Relaxed structures: P3121 Se(10-10) on Immm RbO(013)

4 cells of Se(10-10) on 2 of RbO(013), with [1-210] along [100]; the film is strained by −4.0% and −4.7% in the plane and +6.0% along its normal. The learned potential PET-MAD placed the film on the substrate, for up to three pairs of terminations. DFT then relaxed up to 6 Å on each side of the interface, with the rest of the substrate held and the rest of the film rigid, and the same atoms of each slab alone.

The interface (O36Rb36Se72), relaxed in r2SCAN+rVV10:
144
Lattice="4.14 0 0 0 19.1854 0 0 0 57.6" pbc="T T F"
Rb 4.103 1.328 6.882
Rb 2.033 10.92 6.882
O 2.036 0.003 8.046
O 4.106 9.595 8.046
O 2.036 1.413 8.606
O 4.106 11.005 8.606
Rb 4.124 6.883 8.811
Rb 2.054 16.476 8.811
Rb 4.111 0.16 9.964
Rb 2.041 9.752 9.964
O 2.053 5.692 10.211
O 4.123 15.284 10.211
O 2.052 7.118 10.696
O 4.122 16.71 10.696
Rb 2.064 3.019 10.915
Rb 4.135 12.612 10.915
Rb 4.127 5.788 12.046
Rb 2.057 15.38 12.046
O 4.135 1.675 12.328
O 2.065 11.268 12.328
O 0 3.08 12.88
O 2.07 12.673 12.88
Rb 2.07 8.545 13.177
Rb 0 18.137 13.177
Rb 2.07 1.744 14.207
Rb 0 11.337 14.207
O 0 7.208 14.504
O 2.07 16.801 14.504
O 0 8.618 15.059
O 2.07 18.211 15.059
Rb 0 4.49 15.356
Rb 2.07 14.082 15.356
Rb 2.07 7.282 16.386
Rb 0 16.875 16.386
O 2.07 3.153 16.683
O 0 12.746 16.683
O 2.07 4.563 17.238
O 0 14.156 17.238
Rb 2.07 0.435 17.535
Rb 0 10.027 17.535
Rb 0 3.227 18.565
Rb 2.07 12.82 18.565
O 2.07 8.691 18.862
O 0 18.284 18.862
O 0 0.508 19.417
O 2.07 10.101 19.417
Rb 2.07 5.972 19.714
Rb 0 15.565 19.714
Rb 0 8.765 20.744
Rb 2.07 18.357 20.744
O 0 4.636 21.041
O 2.07 14.229 21.041
O 0.026 6.038 21.575
O 2.051 15.634 21.557
Rb 4.054 1.934 21.94
Rb 2.158 11.536 21.912
Rb 2.126 4.72 23.028
Rb 4.101 14.309 23.004
O 0.117 10.249 23.333
O 1.956 0.655 23.359
O 0.103 11.684 23.722
O 1.97 2.086 23.754
Rb 0.485 7.693 23.897
Rb 1.657 17.265 23.9
O 2.606 6.42 25.14
O 3.687 15.96 25.098
Rb 3.998 0.889 25.319
Rb 2.213 10.534 25.267
O 3.683 17.226 25.834
O 2.6 7.7 25.855
Rb 0.566 6.019 26.793
Rb 1.588 15.602 26.776
Se 3.212 8.654 28.337
Se 2.918 3.823 28.558
Se 3.321 18.292 28.761
Se 3.59 13.615 28.965
Se 1.511 2.213 29.577
Se 1.888 7.167 29.616
Se 2.122 11.847 29.623
Se 1.935 16.712 29.866
Se 3.277 5.42 30.348
Se 3.593 10.147 30.295
Se 3.068 0.761 30.573
Se 3.42 15.121 30.809
Se 1.174 18.151 32.838
Se 1.199 3.737 32.853
Se 1.269 8.552 32.851
Se 1.217 13.319 32.857
Se 3.909 6.917 33.699
Se 3.867 11.694 33.74
Se 3.87 2.122 33.777
Se 3.861 16.516 33.78
Se 1.224 0.492 34.647
Se 1.224 5.288 34.647
Se 1.224 10.085 34.647
Se 1.224 14.881 34.647
Se 3.291 3.715 36.827
Se 3.291 8.512 36.827
Se 3.291 13.308 36.827
Se 3.291 18.104 36.827
Se 1.793 2.108 37.726
Se 1.793 6.905 37.726
Se 1.793 11.701 37.726
Se 1.793 16.497 37.726
Se 3.293 0.492 38.607
Se 3.293 5.288 38.607
Se 3.293 10.085 38.607
Se 3.293 14.881 38.607
Se 1.221 3.715 40.787
Se 1.221 8.512 40.787
Se 1.221 13.308 40.787
Se 1.221 18.104 40.787
Se 3.863 2.108 41.685
Se 3.863 6.905 41.685
Se 3.863 11.701 41.685
Se 3.863 16.497 41.685
Se 1.224 0.492 42.567
Se 1.224 5.288 42.567
Se 1.224 10.085 42.567
Se 1.224 14.881 42.567
Se 3.291 3.715 44.747
Se 3.291 8.512 44.747
Se 3.291 13.308 44.747
Se 3.291 18.104 44.747
Se 1.793 2.108 45.645
Se 1.793 6.905 45.645
Se 1.793 11.701 45.645
Se 1.793 16.497 45.645
Se 3.261 0.474 46.526
Se 3.261 5.271 46.526
Se 3.261 10.067 46.526
Se 3.261 14.863 46.526
Se 1.166 3.484 48.836
Se 1.166 8.28 48.836
Se 1.166 13.077 48.836
Se 1.166 17.873 48.836
Se 3.845 1.879 49.777
Se 3.845 6.675 49.777
Se 3.845 11.472 49.777
Se 3.845 16.268 49.777
Se 1.167 0.242 50.611
Se 1.167 5.038 50.611
Se 1.167 9.835 50.611
Se 1.167 14.631 50.611

The strained slab of P3121 Se(10-10) alone (Se72), relaxed in r2SCAN+rVV10:
72
Lattice="4.14 0 0 0 19.1854 0 0 0 35.84" pbc="T T F"
Se 3.224 4.031 7.009
Se 3.226 8.829 7.012
Se 3.224 13.622 7.008
Se 3.229 18.421 7.014
Se 1.762 2.393 7.884
Se 1.764 7.19 7.884
Se 1.761 11.984 7.883
Se 1.767 16.781 7.884
Se 3.236 0.767 8.799
Se 3.237 5.561 8.795
Se 3.235 10.359 8.798
Se 3.24 15.151 8.794
Se 1.18 3.788 11.073
Se 1.18 8.585 11.072
Se 1.18 13.381 11.073
Se 1.18 18.178 11.072
Se 3.846 2.159 11.982
Se 3.846 6.955 11.982
Se 3.846 11.752 11.982
Se 3.846 16.548 11.981
Se 1.199 0.528 12.87
Se 1.199 5.325 12.87
Se 1.199 10.121 12.87
Se 1.199 14.917 12.87
Se 3.266 3.752 15.051
Se 3.266 8.548 15.051
Se 3.266 13.344 15.051
Se 3.266 18.141 15.051
Se 1.769 2.145 15.949
Se 1.769 6.941 15.949
Se 1.769 11.737 15.949
Se 1.769 16.534 15.949
Se 3.269 0.528 16.831
Se 3.269 5.325 16.831
Se 3.269 10.121 16.831
Se 3.269 14.917 16.831
Se 1.196 3.752 19.011
Se 1.196 8.548 19.011
Se 1.196 13.344 19.011
Se 1.196 18.141 19.011
Se 3.839 2.145 19.909
Se 3.839 6.941 19.909
Se 3.839 11.737 19.909
Se 3.839 16.534 19.909
Se 1.199 0.528 20.79
Se 1.199 5.325 20.79
Se 1.199 10.121 20.79
Se 1.199 14.917 20.79
Se 3.266 3.752 22.971
Se 3.266 8.548 22.971
Se 3.266 13.344 22.971
Se 3.266 18.141 22.971
Se 1.769 2.145 23.869
Se 1.769 6.941 23.869
Se 1.769 11.737 23.869
Se 1.769 16.534 23.869
Se 3.236 0.511 24.75
Se 3.236 5.307 24.75
Se 3.236 10.104 24.75
Se 3.236 14.9 24.75
Se 1.142 3.521 27.06
Se 1.142 8.317 27.06
Se 1.142 13.113 27.06
Se 1.142 17.91 27.06
Se 3.82 1.915 28.001
Se 3.82 6.712 28.001
Se 3.82 11.508 28.001
Se 3.82 16.304 28.001
Se 1.142 0.279 28.835
Se 1.142 5.075 28.835
Se 1.142 9.871 28.835
Se 1.142 14.668 28.835
